Relaxed structures: P63/mmc Ta4AlC3(0001) on R-3c Cr2O3(0001)

7 cells of Ta4AlC3(0001) on 3 of Cr2O3(0001), with [5-4-10] along [10-10]; the film is strained by +3.8% and +3.8% in the plane and −3.2% along its normal. The learned potential PET-MAD placed the film on the substrate, for up to three pairs of terminations. DFT then relaxed up to 6 Å on each side of the interface, with the rest of the substrate held and the rest of the film rigid, and the same atoms of each slab alone.

The interface (7 Al, 21 C, 48 Cr, 72 O and 28 Ta atoms), relaxed in r2SCAN+rVV10:
176
Lattice="0 8.5616 0 -7.4145 -4.2808 0 0 0 40.96" pbc="T T F"
Cr -2.473 -1.426 6.565
Cr -4.945 2.854 6.565
Cr -0.002 2.854 6.565
O -5.656 -1.366 6.723
O -3.406 0.067 6.724
O -5.771 1.299 6.724
O -0.827 1.299 6.724
O -3.185 2.915 6.723
O -5.878 4.348 6.724
O -0.935 4.348 6.724
O -3.299 5.579 6.724
O -0.713 7.196 6.723
Cr -4.944 -2.854 7.633
Cr -2.472 1.427 7.633
Cr -0.001 5.707 7.633
Cr -4.944 0 7.98
Cr -0.001 0 7.98
Cr -2.472 4.281 7.98
O -6.471 -2.86 8.981
O -4.184 -1.527 8.98
O -6.646 0.105 8.98
O -1.703 0.105 8.98
O -3.999 1.421 8.981
O -6.655 2.754 8.98
O -1.712 2.754 8.98
O -4.175 4.386 8.98
O -1.528 5.701 8.981
Cr -2.472 -1.427 9.832
Cr -4.944 2.854 9.832
Cr -0.001 2.854 9.832
Cr -4.943 -2.853 10.41
Cr -2.472 1.427 10.41
Cr 0 5.708 10.41
O -5.894 -1.427 11.25
O -3.232 -0.11 11.25
O -5.703 1.537 11.25
O -0.76 1.537 11.25
O -3.422 2.854 11.25
O -5.703 4.171 11.25
O -0.76 4.171 11.25
O -3.232 5.818 11.25
O -0.951 7.135 11.25
Cr -4.943 0 12.199
Cr 0 0 12.199
Cr -2.471 4.281 12.199
Cr -2.471 -1.427 12.573
Cr -4.943 2.854 12.573
Cr 0 2.854 12.573
O -6.654 -2.964 13.521
O -4.183 -1.317 13.521
O -6.463 0 13.521
O -1.52 0 13.521
O -4.183 1.317 13.521
O -6.654 2.964 13.521
O -1.711 2.964 13.521
O -3.992 4.281 13.521
O -1.711 5.598 13.521
Cr -4.943 -2.854 14.47
Cr -2.471 1.427 14.47
Cr 0 5.708 14.47
Cr -4.943 0 14.844
Cr 0 0 14.844
Cr -2.471 4.281 14.844
O -5.703 -1.537 15.792
O -3.232 0.11 15.792
O -5.894 1.427 15.792
O -0.951 1.427 15.792
O -3.232 2.744 15.792
O -5.703 4.391 15.792
O -0.76 4.391 15.792
O -3.422 5.708 15.792
O -0.76 7.024 15.792
Cr -2.471 -1.427 16.741
Cr -4.943 2.854 16.741
Cr 0 2.854 16.741
Cr -4.943 -2.854 17.115
Cr -2.471 1.427 17.115
Cr 0 5.708 17.115
O -6.654 -2.744 18.063
O -3.992 -1.427 18.063
O -6.654 -0.11 18.063
O -1.711 -0.11 18.063
O -4.183 1.537 18.063
O -6.463 2.854 18.063
O -1.52 2.854 18.063
O -4.183 4.171 18.063
O -1.711 5.818 18.063
Cr -4.923 -0.011 19.012
Cr -0.003 0.02 19.021
Cr -2.484 4.267 19.032
Cr -7.408 -1.414 19.367
Cr -4.957 2.876 19.353
Cr -2.475 7.105 19.356
O -3.355 -0.034 20.285
O -5.551 1.331 20.345
O -0.789 1.38 20.282
O -3.291 2.925 20.284
O -5.689 -1.315 20.409
O -1.009 4.163 20.413
O -5.907 4.309 20.416
O -3.254 5.586 20.416
O -0.818 7.308 20.37
Cr -7.334 1.483 21.138
Cr -2.496 1.428 21.305
Cr -4.955 -2.843 21.499
Cr -4.739 -0.046 21.644
Cr -0.073 0.217 21.657
Cr -2.635 4.13 21.657
O -1.756 0.259 22.637
O -6.596 -2.59 22.674
O -3.926 -1.557 22.685
O -6.206 0.6 22.724
O -3.89 1.378 22.655
Cr -5.417 2.536 22.691
O -1.862 2.649 22.66
Cr -0.128 3.43 22.663
O -4.356 4.192 22.693
Cr -1.945 6.923 22.666
O -7.326 2.995 22.838
O -1.422 5.037 22.838
Ta -2.478 1.434 24.483
Ta -6.728 -2.241 24.824
Ta -3.564 -1.597 24.829
Ta -5.699 0.805 24.846
Ta -4.59 3.901 24.84
Ta -1.424 4.547 24.872
Ta -0.323 7.558 24.878
C -2.133 -0.373 25.919
C -4.228 2.039 25.899
C -1.093 2.651 25.911
C -0.013 5.721 25.942
C -5.338 -1.015 25.958
C -6.342 4.488 25.971
C -3.19 5.146 25.956
Ta -4.967 -2.837 27.21
Ta -7.065 -0.359 27.217
Ta -3.88 0.232 27.162
Ta -0.731 0.849 27.165
Ta -6.048 2.648 27.214
Ta -2.855 3.259 27.164
Ta -1.761 6.313 27.216
C -6.729 -2.228 28.514
C -3.541 -1.608 28.512
C -5.651 0.827 28.517
C -2.487 1.44 28.487
C -4.595 3.883 28.511
C -1.433 4.492 28.517
C -0.365 7.564 28.518
Ta -5.308 -1.006 29.792
Ta -2.13 -0.395 29.792
Ta -4.248 2.052 29.792
Ta -1.071 2.663 29.792
Ta -6.367 4.498 29.792
Ta -3.189 5.109 29.792
Ta -0.011 5.721 29.792
C -4.954 -2.839 31.058
C -7.072 -0.392 31.058
C -3.894 0.219 31.058
C -0.717 0.831 31.058
C -6.013 2.665 31.058
C -2.835 3.277 31.058
C -1.776 6.335 31.058
Ta -6.718 -2.224 32.197
Ta -3.54 -1.613 32.197
Ta -5.658 0.834 32.197
Ta -2.481 1.445 32.197
Ta -4.599 3.891 32.197
Ta -1.421 4.503 32.197
Ta -0.362 7.561 32.197
Al -5.313 -1.008 34.331
Al -2.135 -0.397 34.331
Al -4.254 2.05 34.331
Al -1.076 2.661 34.331
Al -6.372 4.496 34.331
Al -3.194 5.107 34.331
Al -0.017 5.719 34.331

The strained slab of P63/mmc Ta4AlC3(0001) alone (7 Al, 21 C and 28 Ta atoms), relaxed in r2SCAN+rVV10:
56
Lattice="0 8.5616 0 -7.4145 -4.2808 0 0 0 23.04" pbc="T T F"
Ta -6.705 -2.214 6.745
Ta -3.527 -1.602 6.745
Ta -5.646 0.844 6.745
Ta -2.468 1.456 6.745
Ta -4.586 3.902 6.745
Ta -1.409 4.513 6.745
Ta -0.349 7.571 6.745
C -5.295 -0.998 7.853
C -2.118 -0.387 7.853
C -7.414 1.448 7.853
C -4.236 2.06 7.853
C -1.058 2.671 7.853
C -6.354 4.506 7.853
C -3.177 5.117 7.853
Ta -4.947 -2.831 9.129
Ta -7.065 -0.384 9.129
Ta -3.888 0.227 9.129
Ta -0.71 0.839 9.129
Ta -6.006 2.673 9.129
Ta -2.829 3.285 9.129
Ta -1.769 6.343 9.129
C -6.704 -2.229 10.44
C -3.527 -1.617 10.44
C -5.645 0.829 10.44
C -2.467 1.44 10.44
C -4.586 3.886 10.44
C -1.408 4.498 10.44
C -0.349 7.556 10.44
Ta -5.292 -1.016 11.718
Ta -2.115 -0.404 11.718
Ta -7.411 1.431 11.718
Ta -4.233 2.042 11.718
Ta -1.055 2.654 11.718
Ta -6.351 4.488 11.718
Ta -3.174 5.1 11.718
C -4.938 -2.848 12.984
C -7.057 -0.402 12.984
C -3.879 0.21 12.984
C -0.701 0.821 12.984
C -5.997 2.656 12.984
C -2.82 3.267 12.984
C -1.76 6.325 12.984
Ta -6.702 -2.234 14.122
Ta -3.525 -1.622 14.122
Ta -5.643 0.824 14.122
Ta -2.465 1.436 14.122
Ta -4.584 3.882 14.122
Ta -1.406 4.493 14.122
Ta -0.347 7.551 14.122
Al -5.297 -1.018 16.257
Al -2.12 -0.406 16.257
Al -4.238 2.04 16.257
Al -1.06 2.652 16.257
Al -6.357 4.486 16.257
Al -3.179 5.098 16.257
Al -0.001 5.709 16.257

The interface (7 Al, 21 C, 48 Cr, 72 O and 28 Ta atoms), relaxed in r2SCAN+rVV10:
176
Lattice="0 8.5616 0 -7.4145 -4.2808 0 0 0 40.32" pbc="T T F"
Cr -2.473 -1.426 6.526
Cr -4.945 2.854 6.526
Cr -0.002 2.854 6.526
O -5.656 -1.366 6.684
O -3.406 0.067 6.686
O -5.771 1.299 6.685
O -0.827 1.299 6.685
O -3.185 2.915 6.684
O -5.878 4.348 6.686
O -0.935 4.348 6.686
O -3.299 5.579 6.685
O -0.713 7.196 6.684
Cr -4.944 -2.854 7.594
Cr -2.472 1.427 7.594
Cr -0.001 5.707 7.594
Cr -4.944 0 7.941
Cr -0.001 0 7.941
Cr -2.472 4.281 7.941
O -6.471 -2.86 8.943
O -4.184 -1.527 8.942
O -6.646 0.105 8.941
O -1.703 0.105 8.941
O -3.999 1.421 8.943
O -6.655 2.754 8.942
O -1.712 2.754 8.942
O -4.175 4.386 8.941
O -1.528 5.701 8.943
Cr -2.472 -1.427 9.793
Cr -4.944 2.854 9.793
Cr -0.001 2.854 9.793
Cr -4.943 -2.853 10.371
Cr -2.472 1.427 10.371
Cr 0 5.708 10.371
O -5.894 -1.427 11.212
O -3.232 -0.11 11.212
O -5.703 1.537 11.212
O -0.76 1.537 11.212
O -3.422 2.854 11.212
O -5.703 4.171 11.212
O -0.76 4.171 11.212
O -3.232 5.818 11.212
O -0.951 7.135 11.212
Cr -4.943 0 12.16
Cr 0 0 12.16
Cr -2.471 4.281 12.16
Cr -2.471 -1.427 12.534
Cr -4.943 2.854 12.534
Cr 0 2.854 12.534
O -6.654 -2.964 13.483
O -4.183 -1.317 13.483
O -6.463 0 13.483
O -1.52 0 13.483
O -4.183 1.317 13.483
O -6.654 2.964 13.483
O -1.711 2.964 13.483
O -3.992 4.281 13.483
O -1.711 5.598 13.483
Cr -4.943 -2.854 14.431
Cr -2.471 1.427 14.431
Cr 0 5.708 14.431
Cr -4.943 0 14.805
Cr 0 0 14.805
Cr -2.471 4.281 14.805
O -5.703 -1.537 15.754
O -3.232 0.11 15.754
O -5.894 1.427 15.754
O -0.951 1.427 15.754
O -3.232 2.744 15.754
O -5.703 4.391 15.754
O -0.76 4.391 15.754
O -3.422 5.708 15.754
O -0.76 7.024 15.754
Cr -2.471 -1.427 16.702
Cr -4.943 2.854 16.702
Cr 0 2.854 16.702
Cr -4.943 -2.854 17.076
Cr -2.471 1.427 17.076
Cr 0 5.708 17.076
O -6.654 -2.744 18.025
O -3.992 -1.427 18.025
O -6.654 -0.11 18.025
O -1.711 -0.11 18.025
O -4.183 1.537 18.025
O -6.463 2.854 18.025
O -1.52 2.854 18.025
O -4.183 4.171 18.025
O -1.711 5.818 18.025
Cr -4.957 0.061 18.99
Cr -2.415 4.262 18.99
Cr -0.045 8.52 18.99
Cr -7.406 -1.449 19.335
Cr -2.495 -1.423 19.333
Cr -4.928 2.871 19.333
Cr -4.952 -2.852 20.043
O -5.7 1.402 20.261
O -0.883 4.236 20.261
O -0.836 7.207 20.261
O -5.793 -1.118 20.4
O -3.417 0.039 20.376
O -0.796 1.303 20.378
O -3.203 2.94 20.376
O -6.019 4.1 20.401
O -3.021 5.578 20.397
Cr -0.001 5.707 21.228
Cr -2.472 1.428 21.449
Cr -4.961 0.229 21.635
Cr -2.269 4.183 21.634
Cr -0.19 8.432 21.636
Cr -6.755 -1.598 22.547
Cr -5.128 3.513 22.545
Cr -2.953 6.648 22.544
O -6.615 0.322 22.609
O -6.861 2.672 22.612
O -1.36 5.568 22.608
O -1.916 -0.132 22.68
O -4.103 1.726 22.681
O -1.401 2.691 22.68
O -6.451 -3.494 22.893
O -4.746 -1.228 22.892
O -3.639 4.725 22.891
Al -0.004 5.703 24.012
Al -1.999 -0.273 24.537
Al -4.183 1.873 24.538
Al -1.237 2.687 24.537
Al -5.001 -1.092 24.661
Al -6.436 4.771 24.661
Al -3.393 4.879 24.66
Ta -7.063 -0.41 26.557
Ta -5.995 2.665 26.561
Ta -1.777 6.333 26.56
Ta -4.943 -2.847 26.698
Ta -3.871 0.225 26.656
Ta -0.726 0.835 26.653
Ta -2.823 3.249 26.654
C -6.722 -2.216 27.817
C -3.506 -1.624 27.818
C -5.661 0.827 27.776
C -2.471 1.431 27.843
C -4.601 3.856 27.819
C -1.4 4.495 27.775
C -0.355 7.536 27.774
Ta -0.007 5.718 29.011
Ta -5.312 -0.999 29.054
Ta -2.127 -0.41 29.061
Ta -4.257 2.059 29.059
Ta -1.053 2.667 29.06
Ta -6.366 4.485 29.055
Ta -3.175 5.112 29.056
C -4.945 -2.851 30.349
C -7.064 -0.405 30.349
C -3.886 0.207 30.349
C -0.708 0.818 30.349
C -6.005 2.653 30.349
C -2.827 3.264 30.349
C -1.768 6.322 30.349
Ta -6.713 -2.24 31.631
Ta -3.535 -1.628 31.631
Ta -5.654 0.818 31.631
Ta -2.476 1.429 31.631
Ta -4.594 3.875 31.631
Ta -1.417 4.487 31.631
Ta -0.357 7.545 31.631
C -5.301 -1.016 32.886
C -2.123 -0.404 32.886
C -4.241 2.042 32.886
C -1.064 2.653 32.886
C -6.36 4.488 32.886
C -3.182 5.099 32.886
C -0.005 5.711 32.886
Ta -4.946 -2.85 34.014
Ta -7.064 -0.404 34.014
Ta -3.887 0.208 34.014
Ta -0.709 0.819 34.014
Ta -6.005 2.654 34.014
Ta -2.827 3.266 34.014
Ta -1.768 6.323 34.014

The strained slab of P63/mmc Ta4AlC3(0001) alone (7 Al, 21 C and 28 Ta atoms), relaxed in r2SCAN+rVV10:
56
Lattice="0 8.5616 0 -7.4145 -4.2808 0 0 0 23.04" pbc="T T F"
Al -5.301 -1.03 6.714
Al -2.12 -0.418 6.714
Al -4.241 2.028 6.714
Al -1.065 2.641 6.714
Al -6.361 4.473 6.713
Al -3.18 5.084 6.714
Al -0.007 5.698 6.714
Ta -7.055 -0.409 8.878
Ta -3.877 0.202 8.877
Ta -0.699 0.814 8.878
Ta -5.996 2.649 8.877
Ta -2.818 3.26 8.878
Ta -4.936 5.706 8.877
Ta -1.759 6.318 8.878
C -6.704 -2.249 10.046
C -3.527 -1.637 10.046
C -5.645 0.809 10.046
C -2.467 1.42 10.046
C -4.586 3.867 10.046
C -1.408 4.478 10.046
C -0.349 7.536 10.046
Ta -5.294 -1.008 11.301
Ta -2.116 -0.396 11.301
Ta -7.412 1.439 11.301
Ta -4.235 2.05 11.301
Ta -1.057 2.662 11.301
Ta -6.353 4.496 11.301
Ta -3.175 5.108 11.301
C -7.058 -0.412 12.592
C -3.88 0.199 12.592
C -0.703 0.811 12.592
C -5.999 2.645 12.592
C -2.821 3.257 12.592
C -4.94 5.703 12.592
C -1.762 6.315 12.592
Ta -6.707 -2.247 13.875
Ta -3.53 -1.636 13.875
Ta -5.648 0.81 13.875
Ta -2.47 1.422 13.875
Ta -4.589 3.868 13.875
Ta -1.411 4.48 13.875
Ta -0.352 7.537 13.875
C -5.295 -1.023 15.129
C -2.117 -0.412 15.129
C -7.413 1.423 15.129
C -4.236 2.035 15.129
C -1.058 2.646 15.129
C -6.354 4.481 15.129
C -3.177 5.092 15.129
Ta -7.059 -0.411 16.257
Ta -3.881 0.201 16.257
Ta -0.703 0.812 16.257
Ta -5.999 2.647 16.257
Ta -2.822 3.258 16.257
Ta -4.94 5.704 16.257
Ta -1.762 6.316 16.257
